Relaxed structures from a DFT study of the reaction O-Ru(C5H5)* + N2H4 → O-Ru(NHNH2)* + CpH (co-reactant's ligand exchange; following O-H* + RuCp2 → O-Ru(C5H5)* + CpH; the grafted Ru is bonded to one O and one OH of the surface) on α-cristobalite SiO2(101) with 4.9 single silanols per nm²

They can include metastable forms and reference structures, such as a clean host or a free molecule. Learned potentials proposed many of the starting structures, and made any amorphous part.

A slab (C5H24N2O64RuSi32), relaxed in r2SCAN+rVV10 with the first 40 atoms held:
128
Lattice="12.8567 0 0 -2.0524 12.6918 0 0 0 25" pbc="T T F"
H 7.08 2.814 6
H 3.353 5.987 6
H -0.375 9.16 6
H 8.755 12.333 6
H 1.73 0.184 6.474
H 10.859 3.357 6.474
H 7.132 6.53 6.474
H 3.405 9.703 6.474
O 5.86 1.102 7.332
O 2.133 4.275 7.332
O 11.262 7.448 7.332
O 7.535 10.621 7.332
Si 6.589 2.542 7.355
Si 2.862 5.715 7.355
Si -0.866 8.888 7.355
Si 8.264 12.061 7.355
Si 2.254 0.295 7.843
O 9.267 0.518 7.774
Si 11.383 3.467 7.843
O 5.539 3.691 7.774
Si 7.656 6.64 7.843
O 1.812 6.864 7.774
Si 3.929 9.813 7.843
O 10.941 10.037 7.774
O 0 2.816 7.898
O 9.129 5.989 7.898
O 5.402 9.162 7.898
O 1.675 12.335 7.898
Si 5.232 0.017 8.345
O 2.383 1.84 8.29
Si 1.505 3.19 8.345
O 11.512 5.013 8.29
Si 10.634 6.363 8.345
O 7.785 8.186 8.29
Si 6.907 9.536 8.345
O 4.058 11.358 8.29
O 7.806 2.577 8.414
O 4.078 5.75 8.414
O 0.351 8.923 8.414
O 9.481 12.096 8.414
Si 9.108 1.722 8.848
Si 10.774 11.236 8.847
O 10.407 2.68 8.862
Si 5.376 4.888 8.855
O 6.678 5.846 8.865
Si 1.65 8.069 8.858
O 2.959 9.015 8.863
O -0.777 12.189 8.865
O 5.299 0.652 9.822
O 1.528 3.827 9.828
O 10.666 7.006 9.823
O 6.906 10.154 9.839
O 5.177 4.297 10.347
O 10.51 10.652 10.327
O 8.948 1.153 10.351
O 1.455 7.538 10.376
Si 4.597 0.368 11.245
O 9.168 5.355 11.208
O 1.774 11.645 11.16
O 0.078 2.164 11.25
Si 0.878 3.573 11.277
Si 9.975 6.758 11.251
O 5.48 8.521 11.329
Si 6.261 9.942 11.3
O 3.57 1.583 11.535
O -0.124 4.793 11.627
O 8.962 7.968 11.585
O 5.265 11.161 11.646
Si 11.06 10.838 11.836
Si 9.419 1.391 11.881
Si 5.636 4.484 11.89
Si 1.903 7.762 11.919
O -0.329 10.202 11.95
O 7.126 3.912 12.13
O 10.877 0.77 12.174
O 9.533 2.961 12.244
O 3.366 7.126 12.177
O -1.674 12.402 12.221
O 5.718 6.053 12.263
O 5.728 0.393 12.407
Si 12.439 1.103 12.378
O 2.039 3.559 12.403
Si 8.667 4.317 12.354
O 11.122 6.751 12.394
Si 4.924 7.447 12.412
O 2.017 9.308 12.361
O 7.443 9.966 12.41
Si 1.164 10.711 12.359
Si 3.345 2.651 12.731
Si 8.755 9.081 12.743
O 8.347 0.637 12.823
O 4.611 3.662 12.837
Si -0.393 5.922 12.755
O 10.038 10.062 12.834
Si 5.04 12.31 12.773
O 0.849 6.954 12.858
O 1.264 11.528 13.715
O 8.886 5.025 13.811
O -0.139 1.737 13.855
O 5.124 8.04 13.92
H 3.213 0.88 14.082
H 0.79 1.719 14.133
O 3.007 1.834 14.098
H 9.785 4.97 14.162
O -0.729 5.216 14.187
H 8.698 7.419 14.244
H 6.037 8.159 14.212
O 8.431 8.342 14.161
O 4.853 11.656 14.253
H -0.333 4.355 14.36
H 2.969 9.875 14.416
H 5.668 11.462 14.72
H 10.85 11.672 14.945
H 11.313 9.012 15.142
H 1.773 7.914 15.256
H 3.41 7.902 15.263
N 2.579 9.722 15.347
Ru 0.677 10.726 15.509
N 2.59 8.32 15.7
C -1.405 11.185 15.696
C -1.153 9.771 15.805
H 3.213 10.19 15.989
C -0.662 11.82 16.725
H 1.468 0.194 16.882
C -0.325 9.542 16.96
H 0.04 8.585 17.302
C -0.003 10.807 17.519
H 0.626 10.985 18.378

A slab (C5H24N2O64RuSi32), relaxed in r2SCAN+rVV10 with the first 40 atoms held:
128
Lattice="12.8567 0 0 -2.0524 12.6918 0 0 0 25" pbc="T T F"
H 7.08 2.814 6
H 3.353 5.987 6
H -0.375 9.16 6
H 8.755 12.333 6
H 1.73 0.184 6.474
H 10.859 3.357 6.474
H 7.132 6.53 6.474
H 3.405 9.703 6.474
O 5.86 1.102 7.332
O 2.133 4.275 7.332
O 11.262 7.448 7.332
O 7.535 10.621 7.332
Si 6.589 2.542 7.355
Si 2.862 5.715 7.355
Si -0.866 8.888 7.355
Si 8.264 12.061 7.355
Si 2.254 0.295 7.843
O 9.267 0.518 7.774
Si 11.383 3.467 7.843
O 5.539 3.691 7.774
Si 7.656 6.64 7.843
O 1.812 6.864 7.774
Si 3.929 9.813 7.843
O 10.941 10.037 7.774
O 0 2.816 7.898
O 9.129 5.989 7.898
O 5.402 9.162 7.898
O 1.675 12.335 7.898
Si 5.232 0.017 8.345
O 2.383 1.84 8.29
Si 1.505 3.19 8.345
O 11.512 5.013 8.29
Si 10.634 6.363 8.345
O 7.785 8.186 8.29
Si 6.907 9.536 8.345
O 4.058 11.358 8.29
O 7.806 2.577 8.414
O 4.078 5.75 8.414
O 0.351 8.923 8.414
O 9.481 12.096 8.414
Si 9.105 1.721 8.849
O 10.407 2.676 8.863
Si 5.376 4.89 8.856
O 6.68 5.845 8.865
Si 1.65 8.07 8.858
O 2.959 9.015 8.863
Si 10.777 11.237 8.852
O -0.776 12.191 8.864
O 5.308 0.644 9.822
O 1.532 3.817 9.832
O 10.66 7.001 9.825
O 6.905 10.161 9.834
O 8.916 1.153 10.349
O 10.541 10.671 10.345
O 5.176 4.317 10.357
O 1.447 7.548 10.376
Si 4.598 0.358 11.236
O 0.047 2.156 11.23
O 9.166 5.347 11.217
O 1.757 11.642 11.164
Si 0.861 3.557 11.271
Si 9.972 6.753 11.256
O 5.484 8.493 11.29
Si 6.254 9.92 11.288
O 3.568 1.58 11.497
O -0.13 4.782 11.618
O 8.965 7.966 11.593
O 5.233 11.122 11.636
Si 9.379 1.377 11.884
Si 5.625 4.5 11.903
Si 1.892 7.766 11.921
Si 11.046 10.861 11.872
O -0.342 10.24 12.049
O 10.842 0.753 12.146
O 7.112 3.926 12.15
O 3.357 7.136 12.167
O 9.502 2.944 12.258
O 5.695 6.059 12.312
O -1.693 12.427 12.265
O 5.727 0.389 12.4
Si 12.391 1.116 12.37
O 2.014 3.515 12.41
Si 8.658 4.315 12.366
O 11.123 6.743 12.393
Si 4.911 7.467 12.414
O 2 9.312 12.371
O 7.428 9.948 12.399
Si 1.174 10.719 12.388
Si 3.345 2.635 12.7
O 8.315 0.615 12.827
O 4.594 3.657 12.834
Si -0.396 5.908 12.751
O 0.842 6.942 12.846
Si 8.743 9.078 12.753
O 10.013 10.075 12.843
Si 5.03 12.267 12.769
O 1.338 11.599 13.719
O -0.231 1.806 13.834
O 8.886 5.019 13.822
H 3.118 0.778 13.895
O 5.094 8.131 13.889
O 3.082 1.752 14.054
H 0.672 1.737 14.17
H 9.791 4.979 14.162
O -0.729 5.186 14.174
H 8.682 7.412 14.246
H 5.999 8.265 14.197
O 8.423 8.338 14.167
H -0.391 4.293 14.303
H 4.38 10.816 14.338
O 4.911 11.618 14.254
H 2.769 8.226 14.91
H 0.065 8.454 14.858
H 4.91 0.427 15.006
C 2.149 8.721 15.642
C 0.729 8.847 15.611
Ru 1.684 10.769 15.558
N 2.698 12.644 15.894
H 3.562 1.529 16.161
H 3.624 12.505 16.284
C 0.363 9.646 16.742
N 4.061 0.894 16.778
C 2.649 9.379 16.827
H -0.639 9.978 16.976
H 3.684 9.429 17.13
H 3.352 0.345 17.253
C 1.536 9.934 17.519
H 1.567 10.491 18.443

A slab (C5H24N2O64RuSi32), relaxed in r2SCAN+rVV10 with the first 40 atoms held:
128
Lattice="12.8567 0 0 -2.0524 12.6918 0 0 0 25" pbc="T T F"
H 7.08 2.814 6
H 3.353 5.987 6
H -0.375 9.16 6
H 8.755 12.333 6
H 1.73 0.184 6.474
H 10.859 3.357 6.474
H 7.132 6.53 6.474
H 3.405 9.703 6.474
O 5.86 1.102 7.332
O 2.133 4.275 7.332
O 11.262 7.448 7.332
O 7.535 10.621 7.332
Si 6.589 2.542 7.355
Si 2.862 5.715 7.355
Si -0.866 8.888 7.355
Si 8.264 12.061 7.355
Si 2.254 0.295 7.843
O 9.267 0.518 7.774
Si 11.383 3.467 7.843
O 5.539 3.691 7.774
Si 7.656 6.64 7.843
O 1.812 6.864 7.774
Si 3.929 9.813 7.843
O 10.941 10.037 7.774
O 0 2.816 7.898
O 9.129 5.989 7.898
O 5.402 9.162 7.898
O 1.675 12.335 7.898
Si 5.232 0.017 8.345
O 2.383 1.84 8.29
Si 1.505 3.19 8.345
O 11.512 5.013 8.29
Si 10.634 6.363 8.345
O 7.785 8.186 8.29
Si 6.907 9.536 8.345
O 4.058 11.358 8.29
O 7.806 2.577 8.414
O 4.078 5.75 8.414
O 0.351 8.923 8.414
O 9.481 12.096 8.414
Si 9.106 1.72 8.849
O 10.407 2.677 8.863
Si 5.376 4.891 8.858
O 6.68 5.845 8.865
Si 1.65 8.07 8.859
O 2.959 9.015 8.862
Si 10.776 11.237 8.852
O -0.776 12.191 8.864
O 5.306 0.645 9.823
O 1.529 3.818 9.832
O 10.658 6.999 9.826
O 6.914 10.163 9.831
O 8.918 1.151 10.349
O 10.535 10.67 10.344
O 5.176 4.327 10.363
O 1.449 7.549 10.378
Si 4.595 0.358 11.237
O 0.044 2.159 11.234
O 9.165 5.348 11.223
O 1.751 11.644 11.155
Si 0.859 3.559 11.271
Si 9.97 6.753 11.257
O 5.487 8.486 11.272
Si 6.255 9.916 11.277
O 3.571 1.584 11.504
O -0.132 4.785 11.618
O 8.962 7.966 11.592
O 5.228 11.115 11.617
Si 9.374 1.374 11.885
Si 5.619 4.507 11.912
Si 1.889 7.774 11.923
Si 11.041 10.86 11.871
O -0.348 10.238 12.043
O 10.838 0.757 12.156
O 7.107 3.934 12.161
O 3.357 7.15 12.176
O 9.492 2.942 12.26
O 5.688 6.065 12.33
O -1.7 12.426 12.264
O 5.727 0.38 12.4
Si 12.389 1.117 12.374
O 2.013 3.52 12.408
Si 8.655 4.316 12.371
O 11.121 6.747 12.394
Si 4.912 7.477 12.411
O 1.994 9.319 12.37
O 7.421 9.949 12.395
Si 1.166 10.726 12.383
Si 3.34 2.637 12.708
Si 8.736 9.08 12.749
O 8.306 0.608 12.821
O 4.589 3.662 12.84
Si -0.397 5.911 12.751
O 0.841 6.945 12.848
O 10.008 10.073 12.843
Si 5.027 12.252 12.757
O 1.326 11.614 13.705
O -0.227 1.805 13.838
O 8.891 5.016 13.829
H 3.089 0.791 13.907
O 5.115 8.174 13.874
O 3.071 1.764 14.064
H 0.679 1.746 14.168
H 9.8 4.981 14.159
O -0.734 5.189 14.173
H 6.028 8.244 14.185
O 8.398 8.338 14.16
O 4.907 11.566 14.227
H -0.39 4.299 14.306
H 8.692 7.425 14.259
H 4.614 10.647 14.252
H 0.014 8.505 14.837
H 4.762 0.495 14.979
H 2.696 8.174 15.031
Ru 1.68 10.773 15.539
C 0.655 8.899 15.61
C 2.065 8.716 15.722
N 2.724 12.656 15.851
H 3.695 12.419 16.024
C 0.263 9.755 16.693
H 4.521 1.738 16.761
C 2.532 9.397 16.905
H -0.736 10.13 16.867
H 3.302 0.685 16.963
N 4.312 0.763 16.963
H 3.552 9.424 17.257
C 1.412 10.028 17.513
H 1.43 10.646 18.398

A slab (C5H24N2O64RuSi32), relaxed in r2SCAN+rVV10 with the first 40 atoms held:
128
Lattice="12.8567 0 0 -2.0524 12.6918 0 0 0 25" pbc="T T F"
H 7.08 2.814 6
H 3.353 5.987 6
H -0.375 9.16 6
H 8.755 12.333 6
H 1.73 0.184 6.474
H 10.859 3.357 6.474
H 7.132 6.53 6.474
H 3.405 9.703 6.474
O 5.86 1.102 7.332
O 2.133 4.275 7.332
O 11.262 7.448 7.332
O 7.535 10.621 7.332
Si 6.589 2.542 7.355
Si 2.862 5.715 7.355
Si -0.866 8.888 7.355
Si 8.264 12.061 7.355
Si 2.254 0.294 7.843
O 9.266 0.518 7.774
Si 11.383 3.467 7.843
O 5.539 3.691 7.774
Si 7.656 6.64 7.843
O 1.812 6.864 7.774
Si 3.929 9.813 7.843
O 10.942 10.037 7.774
O 0 2.816 7.898
O 9.129 5.989 7.898
O 5.402 9.162 7.898
O 1.675 12.335 7.898
Si 5.232 0.017 8.345
O 2.383 1.84 8.29
Si 1.505 3.19 8.345
O 11.512 5.013 8.29
Si 10.634 6.363 8.345
O 7.785 8.186 8.29
Si 6.907 9.536 8.345
O 4.058 11.358 8.29
O 7.806 2.577 8.414
O 4.078 5.75 8.414
O 0.351 8.923 8.414
O 9.48 12.096 8.414
Si 10.776 11.238 8.848
Si 9.109 1.72 8.852
O 10.407 2.679 8.864
Si 5.378 4.893 8.856
O 6.681 5.847 8.864
Si 1.649 8.064 8.853
O 2.954 9.017 8.864
O -0.776 12.19 8.865
O 5.235 0.642 9.842
O 1.525 3.844 9.813
O 10.666 7.006 9.824
O 6.941 10.174 9.824
O 1.452 7.472 10.344
O 10.527 10.661 10.334
O 8.95 1.148 10.356
O 5.196 4.332 10.363
O 0.119 2.141 11.236
O 9.209 5.337 11.228
O 5.48 8.506 11.231
Si 4.591 0.392 11.306
Si 0.87 3.577 11.255
Si 9.996 6.752 11.261
Si 6.271 9.92 11.261
O 1.744 11.678 11.267
O -0.177 4.763 11.593
O 8.975 7.952 11.604
O 5.258 11.129 11.595
O 3.604 1.612 11.699
Si 11.066 10.84 11.849
Si 9.428 1.366 11.889
Si 5.67 4.54 11.899
Si 1.928 7.69 11.878
O -0.334 10.178 11.986
O 7.145 3.932 12.145
O 3.403 7.076 12.116
O 10.899 0.767 12.165
O 9.529 2.933 12.267
O 5.789 6.106 12.285
O 2.039 9.245 12.26
O -1.652 12.398 12.25
O 5.773 0.382 12.425
Si 12.462 1.104 12.381
O 2.039 3.637 12.361
Si 8.692 4.307 12.373
O 11.152 6.763 12.396
Si 4.94 7.476 12.367
O 7.428 9.934 12.392
Si 1.182 10.621 12.38
Si -0.384 5.888 12.738
Si 8.75 9.077 12.748
O 8.364 0.59 12.826
Si 3.34 2.777 12.803
O 0.886 6.885 12.83
O 10.025 10.07 12.832
Si 5.074 12.245 12.754
O 4.63 3.761 12.859
O -0.123 1.778 13.841
O 8.926 5.001 13.833
O 5.124 8.19 13.827
O 1.345 11.279 13.822
H 0.806 1.785 14.126
H -0.957 8.628 14.146
O 2.921 2.192 14.247
H 9.837 4.967 14.158
O -0.723 5.17 14.163
H 6.03 8.205 14.164
O 8.425 8.363 14.176
H 4.792 10.571 14.188
O 4.94 11.525 14.208
H -0.354 4.291 14.307
H 8.759 7.468 14.306
H 2.559 12.547 14.51
H 3.524 1.57 14.743
C -0.715 8.977 15.137
N 4.574 0.378 15.389
H 10.629 10.586 15.487
H 5.525 0.628 15.643
Ru 0.609 10.592 15.56
H 1.114 7.804 15.673
C -1.389 10.014 15.855
C 0.379 8.545 15.951
N 2.009 12.105 16.335
H 2.769 11.551 16.723
C -0.76 10.171 17.14
H 1.576 12.61 17.099
C 0.335 9.264 17.199
H -1.063 10.863 17.911
H 1.02 9.138 18.025

A slab (C5H20O64RuSi32), relaxed in r2SCAN+rVV10 with the first 40 atoms held:
122
Lattice="12.8567 0 0 -2.0524 12.6918 0 0 0 25" pbc="T T F"
H 7.08 2.814 6
H 3.353 5.987 6
H -0.375 9.16 6
H 8.755 12.333 6
H 1.73 0.184 6.474
H 10.859 3.357 6.474
H 7.132 6.53 6.474
H 3.405 9.703 6.474
O 5.86 1.102 7.332
O 2.133 4.275 7.332
O 11.262 7.448 7.332
O 7.535 10.621 7.332
Si 6.589 2.542 7.355
Si 2.862 5.715 7.355
Si -0.866 8.888 7.355
Si 8.264 12.061 7.355
Si 2.254 0.294 7.843
O 9.266 0.518 7.774
Si 11.383 3.467 7.843
O 5.539 3.691 7.774
Si 7.656 6.64 7.843
O 1.812 6.864 7.774
Si 3.929 9.813 7.843
O 10.942 10.037 7.774
O 0 2.816 7.898
O 9.129 5.989 7.898
O 5.402 9.162 7.898
O 1.675 12.335 7.898
Si 5.232 0.017 8.345
O 2.383 1.84 8.29
Si 1.505 3.19 8.345
O 11.512 5.013 8.29
Si 10.634 6.363 8.345
O 7.785 8.186 8.29
Si 6.907 9.536 8.345
O 4.058 11.358 8.29
O 7.806 2.577 8.414
O 4.078 5.75 8.414
O 0.351 8.923 8.414
O 9.48 12.096 8.414
Si 10.774 11.238 8.847
Si 9.108 1.72 8.853
O 10.408 2.677 8.863
Si 5.377 4.892 8.855
O 6.681 5.846 8.864
Si 1.649 8.066 8.855
O 2.955 9.016 8.864
O -0.775 12.187 8.866
O 5.276 0.63 9.836
O 1.537 3.824 9.827
O 10.672 7.008 9.822
O 6.92 10.167 9.829
O 10.513 10.665 10.333
O 8.939 1.159 10.358
O 5.186 4.326 10.358
O 1.441 7.51 10.36
O 0.12 2.123 11.238
O 9.213 5.324 11.205
Si 4.623 0.371 11.286
Si 0.886 3.55 11.271
Si 9.997 6.74 11.254
O 5.486 8.507 11.274
Si 6.27 9.926 11.283
O 1.774 11.657 11.264
O 3.608 1.593 11.6
O -0.146 4.745 11.619
O 8.972 7.934 11.603
O 5.264 11.137 11.633
Si 11.059 10.831 11.845
Si 9.418 1.371 11.891
Si 5.663 4.525 11.894
Si 1.92 7.706 11.895
O -0.33 10.182 11.945
O 10.888 0.756 12.143
O 7.144 3.925 12.122
O 3.39 7.079 12.106
O 9.535 2.938 12.275
O 5.765 6.087 12.292
O 2.031 9.255 12.329
O -1.66 12.386 12.266
O 5.769 0.385 12.427
Si 12.444 1.089 12.377
O 2.045 3.57 12.399
Si 8.688 4.307 12.359
O 11.155 6.742 12.387
Si 4.928 7.465 12.389
O 7.449 9.931 12.392
Si 1.17 10.631 12.375
Si 3.371 2.706 12.749
Si -0.379 5.88 12.747
Si 8.758 9.058 12.75
O 8.361 0.609 12.836
O 4.629 3.718 12.843
O 0.879 6.892 12.841
O 10.042 10.042 12.834
Si 5.073 12.261 12.793
O -0.165 1.769 13.84
O 8.9 5.035 13.808
O 1.234 11.334 13.824
O 5.061 8.137 13.866
H 0.751 1.742 14.153
O 3.033 1.957 14.159
H 9.794 4.977 14.171
O -0.718 5.179 14.18
H 8.668 7.396 14.243
H 5.954 8.259 14.21
O 8.469 8.338 14.181
H -1.148 8.464 14.227
H 3.395 1.067 14.255
H -0.376 4.29 14.326
H 4.512 10.749 14.329
O 4.985 11.583 14.258
C -0.821 8.838 15.185
Ru 0.425 10.489 15.384
H 1.108 7.75 15.55
H 10.456 10.348 15.688
C 0.373 8.464 15.89
C -1.49 9.839 15.968
C 0.422 9.225 17.105
C -0.726 10.061 17.153
H 1.222 9.207 17.829
H -0.943 10.791 17.917

A slab (H18N2O64RuSi32), relaxed in r2SCAN+rVV10 with the first 40 atoms held:
117
Lattice="12.8567 0 0 -2.0524 12.6918 0 0 0 25" pbc="T T F"
H 7.08 2.814 6
H 3.353 5.987 6
H -0.375 9.16 6
H 8.755 12.333 6
H 1.73 0.184 6.474
H 10.859 3.357 6.474
H 7.132 6.53 6.474
H 3.405 9.703 6.474
O 5.86 1.102 7.332
O 2.133 4.275 7.332
O 11.262 7.448 7.332
O 7.535 10.621 7.332
Si 6.589 2.542 7.355
Si 2.862 5.715 7.355
Si -0.866 8.888 7.355
Si 8.264 12.061 7.355
Si 2.254 0.295 7.843
O 9.267 0.518 7.774
Si 11.383 3.467 7.843
O 5.539 3.691 7.774
Si 7.656 6.64 7.843
O 1.812 6.864 7.774
Si 3.929 9.813 7.843
O 10.941 10.037 7.774
O 0 2.816 7.898
O 9.129 5.989 7.898
O 5.402 9.162 7.898
O 1.675 12.335 7.898
Si 5.232 0.017 8.345
O 2.383 1.84 8.29
Si 1.505 3.19 8.345
O 11.512 5.013 8.29
Si 10.634 6.363 8.345
O 7.785 8.186 8.29
Si 6.907 9.536 8.345
O 4.058 11.358 8.29
O 7.806 2.577 8.414
O 4.078 5.75 8.414
O 0.351 8.923 8.414
O 9.481 12.096 8.414
Si 1.647 8.067 8.842
Si 9.104 1.718 8.858
O 10.407 2.674 8.862
Si 5.379 4.896 8.859
O 6.682 5.848 8.863
O 2.955 9.014 8.868
Si 10.78 11.239 8.855
O -0.776 12.195 8.861
O 5.255 0.634 9.83
O 1.528 3.823 9.83
O 10.648 7.004 9.824
O 6.956 10.162 9.824
O 1.409 7.481 10.331
O 8.906 1.158 10.358
O 5.186 4.391 10.385
O 10.598 10.672 10.358
O 0.033 2.174 11.231
O 9.169 5.352 11.236
O 5.421 8.562 11.233
Si 6.235 9.976 11.248
Si 4.582 0.417 11.277
Si 0.84 3.578 11.263
Si 9.958 6.767 11.258
O 1.651 11.743 11.272
O 5.256 11.222 11.492
O 3.607 1.682 11.555
O -0.167 4.8 11.585
O 8.948 7.979 11.588
Si 9.332 1.362 11.911
Si 5.622 4.607 11.933
Si 1.869 7.689 11.858
Si 11.035 10.889 11.905
O 3.347 7.091 12.096
O 10.818 0.778 12.164
O 7.089 4.008 12.206
O 2.008 9.272 12.226
O -0.355 10.287 12.197
O 9.441 2.936 12.281
O -1.717 12.458 12.282
O 5.722 0.412 12.412
Si 12.364 1.147 12.379
O 1.981 3.578 12.413
Si 8.652 4.334 12.397
O 5.72 6.176 12.352
O 11.114 6.773 12.391
Si 4.868 7.543 12.357
O 7.366 9.932 12.404
Si 1.186 10.714 12.449
Si 3.339 2.753 12.734
Si -0.424 5.906 12.739
Si 8.706 9.092 12.746
O 8.288 0.58 12.85
O 0.835 6.925 12.833
O 9.959 10.111 12.828
Si 4.993 12.209 12.775
O 4.554 3.816 12.857
O -0.251 1.857 13.833
O 8.917 5.04 13.846
O 4.943 8.325 13.823
Ru 3.35 9.93 13.925
O 1.642 11.197 13.9
H 3.379 1.039 14.148
O 3.058 1.951 14.13
O -0.759 5.162 14.148
H 5.82 8.634 14.1
O 4.831 11.38 14.127
H 0.654 1.8 14.168
H 9.831 5.01 14.163
O 8.402 8.36 14.165
H -0.44 4.258 14.256
H 8.653 7.433 14.254
H 3.895 12.042 15.562
H 2.271 11.663 15.671
N 3.469 10.082 15.913
N 3.186 11.524 16.12
H 4.461 10.04 16.179
H 3.17 11.786 17.104

A slab (H18N2O64RuSi32), relaxed in r2SCAN+rVV10 with the first 40 atoms held:
117
Lattice="12.8567 0 0 -2.0524 12.6918 0 0 0 25" pbc="T T F"
H 7.08 2.814 6
H 3.353 5.987 6
H -0.375 9.16 6
H 8.755 12.333 6
H 1.73 0.184 6.474
H 10.859 3.357 6.474
H 7.132 6.53 6.474
H 3.405 9.703 6.474
O 5.86 1.102 7.332
O 2.133 4.275 7.332
O 11.262 7.448 7.332
O 7.535 10.621 7.332
Si 6.589 2.542 7.355
Si 2.862 5.715 7.355
Si -0.866 8.888 7.355
Si 8.264 12.061 7.355
Si 2.254 0.295 7.843
O 9.267 0.518 7.774
Si 11.383 3.467 7.843
O 5.539 3.691 7.774
Si 7.656 6.64 7.843
O 1.812 6.864 7.774
Si 3.929 9.813 7.843
O 10.941 10.037 7.774
O 0 2.816 7.898
O 9.129 5.989 7.898
O 5.402 9.162 7.898
O 1.675 12.335 7.898
Si 5.232 0.017 8.345
O 2.383 1.84 8.29
Si 1.505 3.19 8.345
O 11.512 5.013 8.29
Si 10.634 6.363 8.345
O 7.785 8.186 8.29
Si 6.907 9.536 8.345
O 4.058 11.358 8.29
O 7.806 2.577 8.414
O 4.078 5.75 8.414
O 0.351 8.923 8.414
O 9.481 12.096 8.414
Si 9.111 1.724 8.839
Si 1.643 8.063 8.841
O 10.407 2.683 8.86
Si 5.379 4.893 8.855
O 6.677 5.853 8.863
O 2.954 9.011 8.869
Si 10.78 11.237 8.854
O -0.775 12.193 8.862
O 5.276 0.616 9.844
O 1.546 3.838 9.821
O 10.675 7.026 9.812
O 6.868 10.145 9.85
O 8.964 1.134 10.329
O 1.381 7.441 10.306
O 5.213 4.327 10.361
O 10.577 10.664 10.351
O 0.162 2.122 11.227
O 9.165 5.399 11.193
Si 9.996 6.785 11.247
Si 4.623 0.39 11.304
Si 0.899 3.563 11.267
Si 6.281 9.977 11.347
O 1.736 11.699 11.305
O 5.472 8.57 11.426
O 3.629 1.633 11.599
O -0.16 4.733 11.612
O 9.002 8.003 11.594
O 5.318 11.209 11.746
Si 9.477 1.422 11.834
Si 1.925 7.6 11.814
Si 5.703 4.524 11.894
O 3.397 6.937 11.91
Si -1.743 10.838 11.873
O -0.281 10.188 12.041
O 10.924 0.769 12.117
O 9.622 3 12.139
O 7.179 3.92 12.136
O 2.124 9.196 12.121
Si 8.726 4.327 12.33
O 5.808 6.095 12.283
O -1.612 12.401 12.267
O 5.768 0.422 12.449
Si 12.482 1.096 12.368
O 2.062 3.606 12.392
O 11.152 6.747 12.377
Si 4.87 7.402 12.361
O 7.493 9.988 12.416
Si 1.24 10.607 12.413
Si 3.387 2.745 12.748
Si -0.393 5.875 12.737
O 8.389 0.753 12.805
O 4.655 3.746 12.849
O 0.892 6.857 12.803
Si 8.795 9.099 12.769
Si 5.107 12.388 12.848
O 10.078 10.078 12.855
O -0.153 1.785 13.83
O 8.979 4.977 13.804
O 4.774 7.927 13.931
O 1.634 10.951 13.903
Ru 3.119 9.439 14.008
H 9.895 4.955 14.116
H 0.751 1.737 14.173
O 3.039 2.019 14.166
O -0.753 5.173 14.163
O 8.466 8.368 14.181
H -0.357 4.314 14.344
H 8.775 7.463 14.299
H 5.581 8.339 14.27
H 3.509 1.202 14.365
O 5.083 11.919 14.404
H 5.847 12.245 14.888
N 3.551 9.644 15.75
H 2.433 11.199 16.083
H 4.155 9.014 16.287
N 2.94 10.513 16.632
H 3.605 10.948 17.263
